Relaxed structures from a DFT study of interstitial O near the interface of amorphous Al2O3 on amorphous InGaZn4O7

They can include metastable forms and reference structures, such as a clean host or a free molecule. Learned potentials proposed many of the starting structures, and made any amorphous part.

A periodic cell (Al104Ga22In22O311Zn88), relaxed in HSE06:
547
Lattice="11 11 0 -11 11 0 0 0 25.5228" pbc="T T T"
Zn 3.58 4.401 0.034
Al -7.377 12.347 -0.001
Al 3.611 12.338 0.039
Zn 3.566 15.378 0.046
Zn 0.551 1.341 0.12
O -2.441 7.738 0.155
Zn 0.563 12.356 0.195
O -5.449 14.935 0.166
O 5.513 14.883 0.167
O -2.433 18.763 0.162
Al -0.306 4.585 0.325
Zn 5.053 8.663 0.329
Al -0.335 15.603 0.317
Zn 2.261 17.952 0.321
Zn 2.24 6.979 0.372
Zn -0.482 7.899 0.416
Zn -5.898 8.603 0.353
Zn -0.484 18.923 0.438
O 7.013 9.736 0.549
Ga -4.363 11.469 0.481
Ga 6.644 11.499 0.483
O -4.003 9.701 0.553
In -3.51 16.809 0.626
In -3.428 5.805 0.655
O -7.787 8.83 0.743
O 3.173 8.851 0.771
O 5.94 7.242 1.348
O 2.997 5.604 1.429
O -4.99 7.172 1.42
Zn -2.368 13.217 1.437
Zn 8.602 13.316 1.38
O 2.983 16.609 1.421
O 3.953 12.846 1.698
O -7.033 12.868 1.654
O -0.575 1.565 1.76
O -0.54 12.542 1.846
O -3.237 3.998 2.051
O -0.133 4.47 2.109
O 0.872 7.594 2.095
In -3.241 8.431 2.086
In 7.725 8.429 2.083
O -4.161 12.298 2.102
O 6.875 12.367 2.08
O -3.205 14.857 2.084
O -0.151 15.5 2.105
O 0.869 18.632 2.125
In -5.258 14.165 2.255
In 5.709 14.19 2.277
Zn 4.475 6.516 2.373
Zn 4.46 17.49 2.382
O -2.64 17.476 2.486
Zn 1.361 5.692 2.572
O -2.311 6.59 2.553
Zn -8.574 8.907 2.577
Zn 2.367 8.896 2.623
Zn 1.348 16.733 2.565
Zn 10.696 10.886 2.664
Zn -0.255 10.884 2.822
O -1.467 9.366 2.931
O -1.445 20.332 2.895
O -9.331 10.683 2.979
Ga -7.942 11.973 2.999
Zn 0.317 2.767 3.136
O 1.693 10.679 3.059
Ga 3.064 11.956 3.068
Zn 0.342 13.797 3.17
O 4.821 15.845 3.33
O -6.052 15.877 3.295
Zn -0.52 7.684 3.53
In -1.99 15.823 3.529
In -2.051 4.817 3.632
O -7.217 7.88 3.62
O 3.812 7.908 3.626
O -4.062 9.526 3.613
O 6.989 9.607 3.602
Zn -0.388 18.819 3.652
O 2.167 2.437 3.761
O -6.66 10.933 3.78
Zn -4.76 11.544 3.807
O 2.182 13.449 3.801
O 4.42 11.016 3.855
Zn 6.326 11.668 3.853
O -5.63 13.468 4.339
O 5.642 13.534 4.349
O 1.986 5.445 4.436
Zn -5.685 8.829 4.447
Zn 5.317 8.947 4.392
Ga 8.672 10.074 4.521
O 1.913 16.509 4.45
In 3.476 3.841 4.574
Ga -2.384 9.989 4.566
O -0.785 3.382 4.681
O 10.289 11.234 4.668
O -0.77 14.44 4.675
In 3.345 14.9 4.691
Zn -5.249 5.652 4.843
O -0.758 11.139 4.806
O -1.085 17.363 4.849
O 0.92 8.353 4.867
Zn -5.19 16.697 4.857
O -1.019 6.274 5.022
Zn -9.944 10.424 5.007
O 0.958 19.459 4.995
Zn 2.62 7.309 5.082
Zn 2.611 18.329 5.113
O -3.489 15.578 5.225
O -3.408 5.005 5.277
Zn 0.972 10.29 5.273
O -3.395 11.389 5.316
O 7.7 11.442 5.349
O 6.494 7.328 5.49
O -4.677 7.314 5.571
In 0.412 4.811 5.726
O -2.095 8.59 5.725
Zn -6.804 11.363 5.67
In 0.311 15.909 5.742
O -1.935 19.768 5.742
Zn 4.268 11.403 5.752
Zn -1.562 1.569 5.912
Ga -2.89 6.834 5.902
Zn -1.631 12.481 5.976
Ga -2.723 18.081 5.962
O -6.355 15.639 6.058
O 4.628 15.596 6.101
O -5.931 9.674 6.172
O 5.166 9.692 6.168
O -8.644 11.186 6.201
O 2.407 11.214 6.217
In -4.709 13.999 6.217
In 6.455 14.182 6.188
O -2.891 16.21 6.389
In -0.29 7.902 6.587
O 1.773 14.615 6.64
O 1.806 3.571 6.694
In -0.189 19.088 6.773
O 3.277 7.726 6.856
Zn -4.399 10.739 6.898
Zn 6.674 10.797 6.907
O 3.252 18.706 6.886
Zn 1.526 1.651 7.043
O -5.736 12.319 7.002
O 5.38 12.423 7.016
Zn 1.516 12.684 6.998
Zn 5.374 8.108 7.223
O -2.9 13.309 7.193
O 8.2 13.443 7.159
Zn -5.693 8.089 7.252
O 0.568 6.147 7.414
O 0.699 9.482 7.433
O 0.578 17.19 7.405
Zn -8.219 9.58 7.479
Zn 2.737 9.568 7.477
O -0.296 1.469 7.599
O -0.302 12.49 7.583
O -2.244 6.924 7.716
O -1.994 18.212 7.782
O 0.845 20.432 7.817
Zn 4.644 5.081 7.952
Zn 4.675 16.079 7.992
Zn 2.317 6.777 8.221
O -4.907 14.846 8.2
O 6.258 15.023 8.185
Zn 2.329 17.799 8.295
O -4.24 9.614 8.45
Ga 1.96 3.826 8.547
O 5.716 6.672 8.469
O 6.765 9.642 8.452
Zn -1.315 13.883 8.527
Ga 1.933 14.847 8.504
Zn -3.714 16.43 8.481
Zn -1.299 2.865 8.554
O -5.403 6.722 8.561
Zn 0.042 10.848 8.636
Zn -6.787 12.164 8.621
Zn 4.23 12.193 8.573
Zn 0.064 21.907 8.743
Zn 7.006 13.359 8.817
Zn -3.704 5.622 8.853
O 3.831 10.308 8.904
O -8.452 13.117 8.928
O 2.544 13.136 8.873
Zn -3.999 13.275 8.854
Zn -0.752 5.727 8.958
O -7.149 10.279 8.953
Zn -0.781 16.799 8.963
O 3.105 5.128 9.12
O 3.101 16.101 9.119
In -2.656 8.516 9.154
In 8.346 8.59 9.248
O -2.214 4.485 9.348
O -2.25 15.513 9.287
O 0.387 4.016 9.436
O 0.357 15.033 9.395
O -1.485 10.143 9.691
O 2.324 7.768 9.815
O 9.524 10.2 9.773
O 5.681 12.408 9.932
O -5.326 12.363 9.968
O 2.454 18.682 9.954
Zn -5.284 10.226 10.112
Zn 5.716 10.244 10.093
O -2.407 13.069 10.096
O 8.569 13.069 10.103
O 1.187 10.966 10.236
O -0.551 7.14 10.264
O -3.46 7.099 10.421
Zn 5.626 7.226 10.369
Zn -5.479 7.279 10.415
O -9.81 11.002 10.351
O -0.491 18.106 10.351
O -3.428 18.19 10.501
In -8.143 9.617 10.719
In 2.869 9.609 10.68
Ga -2.406 11.387 10.837
Ga 8.574 11.421 10.894
In -8.832 12.709 11.039
In 2.154 12.692 10.968
Ga -2.573 3.701 11.12
Ga 1.093 7.272 11.052
Ga -2.587 14.711 11.087
Ga 1.138 18.263 11.131
Zn 3.486 5.109 11.238
O 4.78 8.805 11.18
Zn 3.471 16.104 11.237
O -6.215 8.851 11.271
Zn 0.413 4.412 11.399
Zn -0.191 9.98 11.392
O -3.79 10.39 11.371
O 7.175 10.421 11.394
Ga -5.588 13.456 11.415
Ga 5.409 13.477 11.394
O -4.396 14.88 11.367
O 6.605 14.904 11.358
Zn 0.407 15.408 11.366
O -7.28 14.189 11.523
O 3.706 14.177 11.489
Zn -0.204 21.003 11.473
Zn -2.014 6.964 11.736
O -7.483 11.322 11.841
O 3.491 11.308 11.812
O -1.403 15.922 11.834
Zn -1.986 17.978 11.765
O -1.393 4.951 11.854
O 4.969 6.14 11.928
O 1.721 5.785 12.042
O -6.055 6.14 11.96
O 1.216 8.816 12.038
O 0.74 13.665 12.144
O 1.72 16.746 12.094
O 1.224 19.83 12.082
O 0.742 2.685 12.194
O -1.175 11.432 12.174
O 9.793 11.461 12.245
O -1.578 8.656 12.653
O -1.567 19.682 12.69
Zn -4.531 5.3 12.793
Zn -4.514 16.302 12.781
O -2.541 2.663 12.903
Zn 4.751 7.856 12.943
O -2.529 13.637 12.897
Zn -6.262 7.848 12.996
Zn -3.24 9.586 13.034
Zn 7.753 9.585 13.035
O 5.632 12.641 13.135
Ga -0.799 12.989 13.121
Ga -0.805 2.021 13.176
O -5.354 12.631 13.154
Al -6.863 11.535 13.444
Al 4.122 11.539 13.413
O -3.001 6.244 13.622
O -2.985 17.238 13.624
Zn 0.039 8.586 13.689
Zn 0.042 19.59 13.733
Zn -1.331 5.301 13.808
Zn -1.323 16.281 13.793
O 3.031 7.542 13.875
O 3.016 18.534 13.904
Al 2.025 6.085 14.035
Al 2.02 17.065 14.049
O -4.65 8.332 14.113
O 6.348 8.329 14.101
Ga -3.869 13.429 14.123
Ga 7.117 13.426 14.123
Zn 1.573 13.702 14.147
Zn 4.316 14.249 14.095
Zn -6.678 14.264 14.086
Zn 1.589 2.696 14.169
O 2.736 4.442 14.237
O 0.239 6.675 14.239
O 0.237 17.674 14.25
O 4.239 9.993 14.332
O -7.793 12.668 14.304
O 3.187 12.661 14.28
O -4.806 15.074 14.345
O 2.741 15.427 14.254
O -0.479 3.744 14.409
O -6.764 9.987 14.359
O 0.199 12.262 14.427
O -0.44 14.747 14.398
O 6.186 15.069 14.351
O 0.213 1.273 14.459
O -3.775 10.638 14.62
O 7.216 10.644 14.62
O 1.253 9.638 14.836
Al 2.87 8.928 14.94
O 1.257 20.646 14.875
Al -3.43 7.32 14.984
Al -8.132 8.922 14.966
Al -3.427 18.32 14.977
Al -5.197 9.764 15.261
Al 5.796 9.764 15.253
Al -10.622 11.018 15.587
Al 0.379 11.009 15.557
O -3.197 12.892 15.777
O 7.804 12.891 15.774
O -1.961 7.833 15.853
O -1.964 18.834 15.855
O 4.352 5.696 16.015
O 1.839 6.024 15.995
O -1.275 10.429 15.963
O 9.723 10.429 15.971
Al -2.863 11.186 15.989
Al 8.132 11.183 15.988
O 4.35 16.686 16.025
O 1.833 17.005 16.007
Al -0.235 3.786 16.122
Al 0.203 6.717 16.062
Al -0.23 14.78 16.117
Al -5.1 15.781 16.061
Al 5.899 15.777 16.065
Al 0.201 17.706 16.07
Al 2.972 4.446 16.152
O -4.186 6.377 16.238
O 4.593 14.24 16.17
O -6.404 14.252 16.169
Al 2.971 15.43 16.161
O -4.182 17.378 16.234
O 1.499 3.273 16.268
O 1.499 14.259 16.273
O -0.887 5.432 16.596
O -7.814 8.405 16.608
O 3.188 8.425 16.587
O -5.662 11.168 16.561
O 5.328 11.164 16.56
O -0.893 16.423 16.594
O -4.639 8.899 16.707
O 6.361 8.901 16.699
O -3.6 4.16 16.981
Al -1.263 8.972 16.969
O -3.601 15.161 16.98
Al -1.266 19.967 16.972
O 0.338 8.2 17.066
O 0.918 11.538 17.062
O -10.1 11.559 17.094
Al -6.154 12.786 17.115
Al 4.841 12.78 17.122
O 0.332 19.188 17.076
O -1.145 13.881 17.249
O -1.149 2.887 17.253
Al 3.506 6.5 17.403
Al 3.503 17.491 17.409
Al 1.623 2.017 17.543
Al -2.45 5.372 17.543
Al 1.619 13.001 17.539
Al -3.033 13.544 17.527
Al 7.965 13.541 17.528
Al -2.453 16.375 17.539
O -3.258 11.007 17.73
O 7.737 11.01 17.73
Al -4.584 7.457 17.798
Al 6.418 7.46 17.791
Al 1.928 8.664 17.825
Al 1.921 19.644 17.841
O 3.069 4.738 17.935
O -7.711 12.537 17.942
O 3.073 15.723 17.944
Al -4.914 10.245 17.978
Al 6.081 10.247 17.974
O 3.286 12.537 17.951
O -4.828 13.341 18.209
O 6.17 13.34 18.21
O -5.986 6.569 18.444
O 5.018 6.568 18.434
O -3.225 6.597 18.57
O 2.417 7.207 18.622
O -3.223 17.601 18.568
O 2.409 18.186 18.631
O -1.512 9.434 18.669
O -1.513 20.435 18.67
O -8.782 10.032 18.84
O 2.217 10.039 18.845
O 1.095 2.957 18.933
O 1.091 13.939 18.934
Al -0.803 3.079 19.103
O -1.834 4.579 19.098
O -5.009 8.823 19.081
O 5.982 8.825 19.074
O -2.209 12.901 19.087
O 8.791 12.901 19.087
Al -0.804 14.079 19.104
O -1.834 15.579 19.095
Al -2.058 11.141 19.236
Al 8.94 11.141 19.235
Al -7.672 11.338 19.244
O -5.913 11.132 19.319
O 5.088 11.136 19.322
Al 3.328 11.343 19.256
Al 2.511 4.198 19.49
Al 2.504 15.181 19.492
Al -5.261 14.103 19.718
Al 5.735 14.099 19.721
O -4.556 4.692 20.054
O 1.136 5.305 20.07
Al -2.823 5.628 20.148
Al -5.818 5.93 20.078
Al 5.19 5.938 20.072
Al -0.996 8.508 20.062
O -7.057 14.114 20.101
O 3.939 14.105 20.113
O -4.552 15.697 20.053
O 1.132 16.289 20.076
Al -2.82 16.631 20.146
O 0.732 19.414 20.149
Al -0.994 19.508 20.062
O 0.728 8.415 20.153
Al 2.025 6.969 20.329
O -0.328 11.255 20.262
O 10.675 11.256 20.261
Al 2.026 17.952 20.336
Al -9.822 10.149 20.418
Al 1.178 10.149 20.423
O -1.669 7 20.46
O -1.669 18.002 20.462
O 3.571 5.583 20.631
Al -5.955 8.638 20.564
Al 5.038 8.648 20.56
O -3.243 10.811 20.553
O 7.758 10.808 20.552
O 3.566 16.573 20.642
O -8.554 11.422 20.783
O 2.443 11.423 20.792
O -0.47 3.033 20.941
Al -4.895 11.345 20.85
Al 6.108 11.345 20.856
O -0.475 14.03 20.946
O -7.682 8.326 20.972
O 3.312 8.337 20.972
O -5.1 13.067 21.14
O 5.904 13.069 21.145
O -5.148 7.152 21.188
O 5.854 7.165 21.18
Al 0.567 4.367 21.416
Al 0.563 15.361 21.428
O -1.483 9.188 21.642
O -5.7 9.986 21.648
O 5.29 9.992 21.648
O -1.477 20.192 21.64
Al -0.254 1.431 21.663
Al -0.257 12.428 21.668
Al -6.744 13.63 21.837
Al 4.262 13.627 21.847
O 2.186 3.768 22.031
O -2.626 5.546 22.015
O -2.63 16.552 22.015
O 1.837 6.644 22.133
O 2.177 14.767 22.052
O 1.833 17.636 22.137
Al -1.969 7.292 22.182
Al -2.595 10.489 22.22
Al 8.409 10.489 22.219
Al -1.975 18.301 22.183
O -10.053 10.081 22.358
O 0.939 10.083 22.36
Al 3.285 5.341 22.496
O -1.763 12.124 22.526
O 9.235 12.134 22.514
Al 3.276 16.329 22.509
Al -8.652 11.321 22.572
Al 2.343 11.324 22.582
Al -8.019 8.061 22.736
Al 2.978 8.069 22.741
O -7.044 12.149 22.765
O 3.955 12.15 22.772
O -6.288 15.078 22.807
O 4.706 15.073 22.824
O 1.069 1.622 22.93
O 1.063 12.623 22.933
O -0.214 4.821 22.954
O -3.367 7.918 22.999
O 7.633 7.944 23
O -4.162 11.321 22.985
O 6.836 11.325 22.976
O -0.222 15.822 22.964
Al -5.026 7.205 23.072
Al 5.973 7.231 23.064
O -6.791 6.817 23.161
O 4.214 6.829 23.15
Al -2.044 4.584 23.332
O -0.562 7.491 23.264
Al -2.056 15.593 23.337
O -0.566 18.497 23.263
Al -0.391 9.306 23.361
Al -5.93 10.556 23.368
Al 5.063 10.567 23.371
O -3.443 14.373 23.396
O 7.551 14.386 23.389
Al -0.384 20.311 23.362
O -7.739 9.841 23.466
O 3.249 9.847 23.477
Al -3.099 12.653 23.548
Al 7.892 12.665 23.525
Al 0.826 6.359 23.647
Al 0.81 17.361 23.646
Al 1.659 3.281 23.756
Al 1.637 14.269 23.773
O -2.045 9.938 23.885
O 8.969 9.954 23.883
Al -4.957 15.218 23.977
Al 6.037 15.213 24.002
O 2.285 5.096 24.076
O -5.246 8.855 24.069
O 5.75 8.88 24.063
O 2.273 16.096 24.093
O -4.466 5.872 24.21
O 1.941 7.864 24.213
O -4.463 16.88 24.17
O 1.933 18.874 24.202
Al -3.301 8.871 24.535
Al 7.708 8.894 24.547
O -7.966 13.75 24.742
O 2.997 13.73 24.774
Al -8.877 9.57 24.98
Al 2.103 9.57 24.992
O 0.408 3.178 25.076
O -1.92 4.73 25.115
O 0.287 9.527 25.071
O -5.953 11.401 25.058
O 5.04 11.407 25.073
O 0.376 14.176 25.095
O -1.946 15.764 25.114
O 0.302 20.545 25.076
O 8.007 12.48 25.245
O -2.989 12.451 25.271
O 0.349 6.152 25.414
O 0.343 17.17 25.424
O -8.82 11.322 25.469
O 2.162 11.319 25.486
